Relaxed crystal structures

Mg2NCl (P63/mmc), relaxed in r2SCAN:
{"group": "P6_3/mmc", "cell": {"a": 3.293, "c": 11.88}, "sites": [["Mg", "4f", "1/3", "2/3", 0.5843], ["N", "2a", 0, 0, 0], ["Cl", "2c", "1/3", "2/3", 0.25]]}

Mg2NCl (R3m), relaxed in r2SCAN:
{"group": "R3m", "cell": {"a": 3.285, "c": 18.421}, "sites": [["Mg", "3a", 0, 0, 0.3885], ["Mg", "3a", 0, 0, 0.6118], ["N", "3a", 0, 0, 0.0026], ["Cl", "3a", 0, 0, 0.177]]}

Zn2NCl (R-3m), relaxed in r2SCAN:
{"group": "R-3m", "cell": {"a": 3.271, "c": 17.41}, "sites": [["Zn", "6c", 0, 0, 0.2222], ["N", "3b", 0, 0, 0.5], ["Cl", "3a", 0, 0, 0]]}

Mg2NCl (P3m1), relaxed in r2SCAN:
{"group": "P3m1", "cell": {"a": 3.319, "c": 6.218}, "sites": [["Cl", "1a", 0, 0, 0], ["Mg", "1b", "1/3", "2/3", 0.2846], ["N", "1c", "2/3", "1/3", 0.4608], ["Mg", "1a", 0, 0, 0.6052]]}

Mg2NCl (P3m1), relaxed in r2SCAN:
{"group": "P3m1", "cell": {"a": 3.302, "c": 18.124}, "sites": [["Cl", "1a", 0, 0, 0], ["Mg", "1b", "1/3", "2/3", 0.104], ["N", "1c", "2/3", "1/3", 0.1616], ["Mg", "1a", 0, 0, 0.214], ["Cl", "1a", 0, 0, 0.346], ["Mg", "1c", "2/3", "1/3", 0.4479], ["N", "1b", "1/3", "2/3", 0.5057], ["Mg", "1a", 0, 0, 0.5584], ["Cl", "1c", "2/3", "1/3", 0.672], ["Mg", "1a", 0, 0, 0.7761], ["N", "1b", "1/3", "2/3", 0.8338], ["Mg", "1c", "2/3", "1/3", 0.8865]]}

Mg2NCl (R-3m), relaxed in r2SCAN:
{"group": "R-3m", "cell": {"a": 3.307, "c": 55.501}, "sites": [["Cl", "3a", 0, 0, 0], ["Mg", "6c", 0, 0, 0.042], ["N", "6c", 0, 0, 0.7265], ["Mg", "6c", 0, 0, 0.4112], ["Cl", "6c", 0, 0, 0.1132], ["Mg", "6c", 0, 0, 0.8153], ["N", "3b", 0, 0, 0.5]]}

AuBe2N (I-42d), relaxed in r2SCAN:
{"group": "I-42d", "cell": {"a": 4.931, "c": 7.543}, "sites": [["N", "4a", 0, 0, 0], ["Au", "4b", 0, 0, 0.5], ["Be", "8d", 0.1038, 0.25, 0.125]]}

Mg2NBr (R-3m), relaxed in r2SCAN:
{"group": "R-3m", "cell": {"a": 3.367, "c": 18.631}, "sites": [["Mg", "6c", 0, 0, 0.22], ["N", "3b", 0, 0, 0.5], ["Br", "3a", 0, 0, 0]]}
